Relaxed surfaces of Sc27GeN25 (P4mm)

Miller indices refer to the conventional cell with roughly a = 4.5 Å, c = 31.6 Å. A slab's termination, or an adsorbate's site, needn't be the most stable one. Unless it was free, the lattice is the bulk crystal's, which may come from another functional.

A (201) slab (5 Ge, 125 N and 135 Sc atoms), relaxed in r2SCAN with the first 98 atoms held:
265
Lattice="4.4883 0 0 0 63.2164 0 0 0 25.9414" pbc="T T F"
N 0 17.74 10.962
Sc 2.244 17.726 10.961
Sc 0 49.332 10.961
N 2.244 49.348 10.962
Sc 0 19.963 11.121
N 2.244 19.988 11.122
N 0 51.601 11.123
Sc 2.244 51.571 11.121
N 0 22.242 11.283
Sc 2.244 22.205 11.28
Sc 0 53.802 11.279
N 2.244 53.85 11.283
Sc 0 24.435 11.439
N 2.244 24.477 11.442
Sc 2.244 56.043 11.439
N 0 56.119 11.444
Sc 2.244 26.697 11.6
N 0 26.764 11.605
Sc 0 58.255 11.596
N 2.244 58.373 11.605
Sc 0 28.899 11.757
N 2.244 28.868 11.755
Sc 2.244 60.507 11.757
N 0 60.777 11.776
Sc 0 62.9 11.927
Ge 2.244 31.719 11.957
N 0 1.828 12.08
Sc 2.244 1.886 12.084
Sc 0 33.494 12.084
N 2.244 4.029 12.236
Sc 0 4.118 12.243
N 0 35.637 12.236
Sc 2.244 35.837 12.251
N 0 6.325 12.4
Sc 2.244 6.398 12.405
N 2.244 37.926 12.399
Sc 0 38.006 12.405
Sc 0 8.619 12.563
N 2.244 8.578 12.56
N 0 40.186 12.56
Sc 2.244 40.241 12.564
N 0 10.833 12.721
Sc 2.244 10.858 12.722
N 2.244 42.438 12.72
Sc 0 42.466 12.722
Sc 0 13.091 12.881
N 2.244 13.082 12.881
N 0 44.69 12.881
Sc 2.244 44.701 12.882
N 0 15.332 13.041
Sc 2.244 15.329 13.041
Sc 0 46.937 13.041
N 2.244 46.939 13.041
Sc 0 17.565 13.2
N 2.244 17.581 13.201
N 0 49.189 13.201
Sc 2.244 49.175 13.2
N 0 19.833 13.361
Sc 2.244 19.803 13.359
Sc 0 51.412 13.359
N 2.244 51.436 13.361
Sc 0 22.034 13.518
N 2.244 22.083 13.521
N 0 53.691 13.521
Sc 2.244 53.653 13.519
Sc 2.244 24.275 13.677
N 0 24.352 13.683
Sc 0 55.884 13.677
N 2.244 55.926 13.68
Sc 0 26.487 13.835
N 2.244 26.605 13.843
Sc 2.244 58.146 13.838
N 0 58.213 13.843
Sc 2.244 28.74 13.995
N 0 29.009 14.014
Sc 0 60.348 13.995
N 2.244 60.317 13.993
Sc 0 31.132 14.166
Ge 2.244 63.168 14.196
Sc 0 1.727 14.322
N 0 33.277 14.318
Sc 2.244 33.335 14.322
N 0 3.869 14.475
Sc 2.244 4.07 14.489
N 2.244 35.478 14.475
Sc 0 35.567 14.481
Sc 0 6.239 14.643
N 2.244 6.159 14.638
N 0 37.774 14.638
Sc 2.244 37.847 14.643
N 0 8.418 14.799
Sc 2.244 8.474 14.803
N 2.244 40.026 14.799
Sc 0 40.068 14.802
Sc 0 10.698 14.961
N 2.244 10.671 14.959
N 0 42.282 14.959
Sc 2.244 42.306 14.961
Sc 0 0.293 7.468
Sc 2.244 2.419 7.526
N 0 2.247 7.575
Ge 2.244 32.156 7.652
Sc 0 33.814 7.685
N 0 35.925 7.729
N 2.244 4.449 7.789
Sc 0 4.563 7.846
Sc 2.244 36.204 7.823
N 2.244 38.245 7.95
N 0 6.693 7.954
Sc 2.244 6.776 7.977
Sc 0 38.364 7.997
N 2.244 8.927 8.117
Sc 0 8.974 8.147
N 0 40.5 8.107
Sc 2.244 40.586 8.146
N 0 11.172 8.279
Sc 2.244 11.195 8.302
Sc 0 42.803 8.303
N 2.244 42.754 8.275
N 2.244 13.417 8.441
N 0 45.006 8.439
Sc 0 13.418 8.461
Sc 2.244 45.03 8.461
Sc 2.244 15.647 8.62
N 0 15.666 8.604
Sc 0 47.259 8.621
N 2.244 47.256 8.603
Sc 0 17.878 8.783
N 2.244 17.915 8.767
N 0 49.504 8.769
Sc 2.244 49.493 8.783
Sc 2.244 20.114 8.944
N 0 20.166 8.93
Sc 0 51.725 8.942
N 2.244 51.746 8.929
Sc 0 22.346 9.101
N 2.244 22.419 9.083
N 0 53.995 9.094
Sc 2.244 53.963 9.103
N 2.244 56.21 9.244
Sc 2.244 24.584 9.266
N 0 24.686 9.252
Sc 0 56.179 9.254
Sc 0 26.809 9.408
N 2.244 26.945 9.387
Sc 0 31.374 9.401
Sc 2.244 58.423 9.42
N 0 58.474 9.431
Ge 2.244 0.364 9.606
Sc 2.244 29.031 9.641
N 0 29.29 9.636
Sc 0 60.545 9.573
N 2.244 60.532 9.604
Sc 0 2.09 9.868
N 0 33.625 9.864
Sc 2.244 33.646 9.92
N 0 4.254 9.974
Sc 2.244 4.416 10.032
N 2.244 35.85 9.963
Sc 0 35.874 10.011
N 2.244 6.528 10.148
N 0 38.12 10.132
Sc 0 6.58 10.185
Sc 2.244 38.164 10.178
N 0 8.774 10.307
Sc 2.244 8.801 10.333
Sc 0 40.393 10.332
N 2.244 40.369 10.303
Sc 0 11.023 10.487
N 2.244 11.016 10.467
N 0 42.614 10.463
Sc 2.244 42.629 10.487
N 0 13.257 10.628
Sc 2.244 13.256 10.643
Sc 0 44.863 10.644
N 2.244 44.858 10.626
Sc 0 15.49 10.805
N 2.244 15.498 10.787
N 0 47.102 10.787
Sc 2.244 47.099 10.804
N 0 12.92 15.134
Sc 2.244 12.931 15.119
Sc 0 44.54 15.116
N 2.244 44.529 15.135
Sc 0 15.167 15.282
N 2.244 15.162 15.291
N 0 46.773 15.294
Sc 2.244 46.776 15.28
Sc 2.244 17.404 15.443
Sc 0 49.011 15.439
N 0 17.403 15.45
N 2.244 49.015 15.454
Sc 0 19.64 15.602
N 2.244 19.642 15.607
Sc 2.244 51.246 15.597
N 0 51.259 15.612
N 0 21.88 15.758
Sc 2.244 21.874 15.759
Sc 0 53.473 15.752
N 2.244 53.5 15.768
Sc 0 24.112 15.922
N 2.244 24.105 15.916
Sc 2.244 55.71 15.907
N 0 55.758 15.923
N 0 26.357 16.039
Sc 0 57.909 16.046
Sc 2.244 26.34 16.052
N 2.244 57.998 16.073
N 2.244 28.474 16.232
Sc 0 28.598 16.323
Sc 2.244 60.215 16.282
N 0 60.454 16.285
Sc 0 62.649 16.258
Ge 2.244 31.558 16.388
N 0 1.511 16.538
Sc 0 33.159 16.508
Sc 2.244 1.666 16.621
Sc 0 3.851 16.64
N 2.244 3.73 16.676
N 0 35.294 16.726
Sc 2.244 35.538 16.675
N 0 6.002 16.845
Sc 2.244 6.101 16.836
N 2.244 37.599 16.835
Sc 0 37.708 16.811
Sc 0 8.318 16.978
N 2.244 8.251 17
N 0 39.852 17.004
Sc 2.244 39.939 16.98
Sc 2.244 10.551 17.141
Sc 0 42.163 17.138
N 0 10.502 17.158
N 2.244 42.106 17.158
N 2.244 12.749 17.317
Sc 0 12.78 17.303
N 0 44.357 17.319
Sc 2.244 44.393 17.302
N 0 14.997 17.477
Sc 2.244 15.013 17.464
Sc 0 46.622 17.462
N 2.244 46.608 17.48
Sc 0 17.247 17.624
N 2.244 17.239 17.636
N 0 48.856 17.638
Sc 2.244 48.855 17.622
N 0 19.479 17.793
Sc 2.244 19.481 17.783
Sc 0 51.083 17.781
N 2.244 51.098 17.799
Sc 0 21.712 17.939
N 0 53.345 17.948
Sc 2.244 53.316 17.936
N 2.244 21.715 17.951
N 0 23.931 18.097
Sc 2.244 23.935 18.092
Sc 0 55.524 18.096
N 2.244 55.554 18.114
N 0 57.819 18.232
Sc 2.244 57.764 18.23
Sc 0 26.16 18.253
N 2.244 26.173 18.265
Sc 2.244 28.289 18.34
N 0 28.27 18.351
Sc 0 59.865 18.415
N 2.244 59.878 18.387

A (201) slab (5 Ge, 125 N and 135 Sc atoms), relaxed in r2SCAN with the first 108 atoms held:
265
Lattice="4.4883 0 0 0 63.2164 0 0 0 28.0081" pbc="T T F"
Ge 2.244 31.719 11.805
Sc 0 62.9 11.774
N 0 1.828 11.927
Sc 2.244 1.886 11.931
Sc 0 33.494 11.931
N 2.244 4.029 12.084
Sc 0 4.118 12.09
N 0 35.637 12.084
Sc 2.244 35.837 12.098
N 0 6.325 12.247
N 2.244 37.926 12.247
Sc 2.244 6.398 12.252
Sc 0 38.006 12.252
Sc 0 8.619 12.41
N 2.244 8.578 12.407
N 0 40.186 12.407
Sc 2.244 40.241 12.411
N 0 10.833 12.568
Sc 2.244 10.858 12.57
N 2.244 42.438 12.568
Sc 0 42.466 12.57
Sc 0 13.091 12.729
N 2.244 13.082 12.728
N 0 44.69 12.728
Sc 2.244 44.701 12.729
N 0 15.332 12.888
Sc 2.244 15.329 12.888
Sc 0 46.937 12.888
N 2.244 46.939 12.888
Sc 0 17.565 13.047
N 2.244 17.581 13.048
N 0 49.189 13.048
Sc 2.244 49.175 13.047
N 0 19.833 13.209
Sc 2.244 19.803 13.206
Sc 0 51.412 13.206
N 2.244 51.436 13.208
Sc 0 22.034 13.365
N 2.244 22.083 13.369
N 0 53.691 13.369
Sc 2.244 53.653 13.366
Sc 2.244 24.275 13.525
N 0 24.352 13.53
Sc 0 55.884 13.525
N 2.244 55.926 13.528
Sc 0 26.487 13.682
N 2.244 26.605 13.691
Sc 2.244 58.146 13.686
N 0 58.213 13.691
Sc 2.244 28.74 13.843
Sc 0 60.348 13.843
N 2.244 60.317 13.84
N 0 29.009 13.862
Sc 0 31.132 14.013
Ge 2.244 63.168 14.043
Sc 0 1.727 14.17
N 0 33.277 14.166
Sc 2.244 33.335 14.17
N 0 3.869 14.322
Sc 2.244 4.07 14.336
N 2.244 35.478 14.322
Sc 0 35.567 14.329
Sc 0 6.239 14.491
N 2.244 6.159 14.485
N 0 37.774 14.486
Sc 2.244 37.847 14.491
N 0 8.418 14.646
Sc 2.244 8.474 14.65
N 2.244 40.026 14.646
Sc 0 40.068 14.649
Sc 0 10.698 14.808
N 2.244 10.671 14.806
N 0 42.282 14.806
Sc 2.244 42.306 14.808
N 0 12.923 14.967
Sc 2.244 12.934 14.967
Sc 0 44.54 14.967
N 2.244 44.531 14.967
Sc 0 15.169 15.126
N 2.244 15.171 15.127
N 0 46.781 15.127
Sc 2.244 46.777 15.126
N 0 17.421 15.287
Sc 2.244 17.408 15.286
Sc 0 49.014 15.286
N 2.244 49.03 15.287
Sc 0 19.644 15.445
N 2.244 19.669 15.447
N 0 51.282 15.447
Sc 2.244 51.252 15.445
N 0 21.924 15.607
Sc 2.244 21.886 15.605
Sc 0 53.483 15.604
N 2.244 53.532 15.607
Sc 0 24.116 15.763
N 2.244 24.159 15.766
Sc 2.244 55.724 15.763
N 0 55.8 15.769
N 0 26.446 15.929
Sc 2.244 26.378 15.924
Sc 0 57.936 15.921
N 2.244 58.054 15.929
N 2.244 28.549 16.079
Sc 0 28.58 16.081
Sc 2.244 60.188 16.081
N 0 60.458 16.1
Ge 2.244 31.4 16.282
Sc 0 62.581 16.251
Sc 2.244 2.338 7.358
N 0 2.357 7.494
N 2.244 4.379 7.694
Sc 0 4.469 7.711
N 0 6.691 7.808
Sc 2.244 6.738 7.822
Sc 0 8.947 7.989
N 2.244 8.902 7.973
N 0 11.157 8.124
Sc 2.244 11.185 8.145
Sc 0 13.414 8.304
N 2.244 13.402 8.285
N 0 15.653 8.445
Sc 2.244 15.647 8.463
Sc 0 17.879 8.621
N 2.244 17.903 8.604
Sc 2.244 20.113 8.78
N 0 20.158 8.765
Sc 0 22.343 8.938
N 2.244 22.412 8.918
Sc 2.244 24.583 9.104
N 0 24.682 9.092
N 2.244 26.942 9.231
Sc 0 26.804 9.264
Sc 0 1.953 9.544
Sc 2.244 29.038 9.537
N 0 29.317 9.539
Sc 0 31.429 9.558
Sc 2.244 33.738 9.644
Ge 2.244 0.381 9.66
N 0 33.596 9.725
N 0 4.229 9.851
Sc 2.244 4.393 9.879
N 2.244 35.811 9.887
Sc 0 35.905 9.936
N 2.244 6.501 9.998
Sc 0 6.56 10.019
N 0 38.094 10.044
Sc 2.244 38.167 10.061
N 0 8.757 10.156
Sc 2.244 8.797 10.175
N 2.244 40.342 10.21
Sc 0 40.385 10.235
Sc 0 11.022 10.33
N 2.244 11.003 10.311
N 0 42.598 10.372
Sc 2.244 42.622 10.392
N 0 13.249 10.471
Sc 2.244 13.256 10.489
N 2.244 44.849 10.535
Sc 0 15.491 10.647
N 2.244 15.493 10.629
Sc 0 44.854 10.553
N 0 47.101 10.697
Sc 2.244 47.091 10.712
N 0 17.738 10.788
Sc 2.244 17.729 10.807
N 2.244 19.982 10.946
Sc 0 49.327 10.871
N 2.244 49.353 10.856
Sc 0 19.965 10.966
N 0 51.609 11.018
Sc 2.244 51.564 11.031
N 0 22.229 11.107
Sc 2.244 22.203 11.126
Sc 0 53.797 11.188
N 2.244 53.864 11.169
Sc 0 24.436 11.286
N 2.244 24.459 11.262
N 0 56.135 11.341
N 0 26.725 11.441
Sc 2.244 56.037 11.354
Sc 2.244 26.674 11.467
Sc 0 58.264 11.498
N 2.244 58.399 11.472
N 2.244 28.827 11.622
Sc 0 28.893 11.638
Sc 2.244 60.496 11.739
N 0 60.763 11.762
Sc 0 33.293 16.33
N 0 1.55 16.368
Sc 2.244 1.599 16.363
Sc 2.244 35.579 16.54
Sc 0 3.802 16.564
N 2.244 3.766 16.59
N 0 35.369 16.571
Sc 2.244 6.08 16.724
N 2.244 37.632 16.686
Sc 0 37.721 16.659
N 0 6.029 16.756
N 0 39.878 16.85
Sc 2.244 39.943 16.827
Sc 0 8.309 16.884
N 2.244 8.277 16.908
Sc 2.244 10.544 17.046
N 2.244 42.125 17.001
Sc 0 42.161 16.983
N 0 10.522 17.068
Sc 2.244 44.393 17.144
Sc 0 12.778 17.206
N 2.244 12.766 17.227
N 0 44.374 17.159
Sc 0 46.627 17.303
N 2.244 46.621 17.317
N 0 15.01 17.385
Sc 2.244 15.013 17.366
Sc 0 17.248 17.525
N 2.244 17.253 17.544
N 0 48.869 17.475
Sc 2.244 48.865 17.463
Sc 0 51.101 17.623
N 2.244 51.11 17.635
N 0 19.498 17.703
Sc 2.244 19.482 17.683
Sc 0 21.708 17.837
Sc 2.244 53.342 17.782
N 0 53.36 17.789
N 2.244 21.742 17.861
Sc 0 55.564 17.946
N 2.244 55.566 17.948
Sc 2.244 23.942 17.991
N 0 24 18.016
Sc 0 26.125 18.12
Sc 2.244 57.815 18.099
N 0 57.854 18.096
N 2.244 26.249 18.161
Sc 0 30.827 18.196
N 2.244 59.888 18.18
Sc 2.244 28.434 18.308
N 0 28.777 18.345
Sc 0 59.965 18.271
Ge 2.244 63.021 18.407
Sc 0 1.398 18.57
N 0 3.521 18.807
Sc 2.244 3.783 18.769
N 2.244 5.84 18.933
Sc 0 5.959 18.908
N 0 8.094 19.099
Sc 2.244 8.184 19.075
Sc 0 10.404 19.233
N 2.244 10.349 19.253
N 0 12.6 19.411
Sc 2.244 12.632 19.393
N 2.244 14.85 19.57
Sc 0 14.861 19.552
N 0 17.1 19.729
Sc 2.244 17.092 19.71
Sc 0 19.32 19.869
N 2.244 19.346 19.89
N 0 21.6 20.042
Sc 2.244 21.555 20.025
Sc 0 23.766 20.186
N 2.244 23.822 20.206
Sc 2.244 26.029 20.308
N 0 26.105 20.314
N 2.244 28.181 20.432
Sc 0 28.14 20.482
